Relaxed surfaces of SiSO4 (P21/c)

Miller indices refer to the conventional cell with roughly a = 4.5 Å, b = 13.9 Å, c = 5.2 Å, beta = 89.0°. A slab's termination, or an adsorbate's site, needn't be the most stable one. Unless it was free, the lattice is the bulk crystal's, which may come from another functional.

A (010) slab (16 O, 4 S and 4 Si atoms), relaxed in r2SCAN+rVV10 with the first 10 atoms held:
24
Lattice="4.558 0 0 -0.0376 5.2056 0 0 0 25.7997" pbc="T T F"
Si 3.413 0.593 10.238
O 1.833 0.59 10.665
O 4.228 0.826 11.644
O 1.193 2.778 11.614
S 1.16 1.371 11.95
S 3.36 3.835 13.849
O 3.328 2.427 14.186
O 0.292 4.38 14.156
O 2.688 4.616 15.134
Si 1.107 4.613 15.562
S 1.143 3.979 6.872
O 1.226 0.175 7.218
O 4.203 3.435 7.16
O 1.81 3.181 8.146
Si 3.393 3.194 8.571
O 3.739 1.77 9.203
O 3.715 4.371 9.608
O 0.806 0.835 16.192
O 0.781 3.436 16.597
Si 1.128 2.012 17.228
O 2.711 2.024 17.653
O 0.317 1.771 18.64
O 3.295 5.03 18.582
S 3.377 1.226 18.927
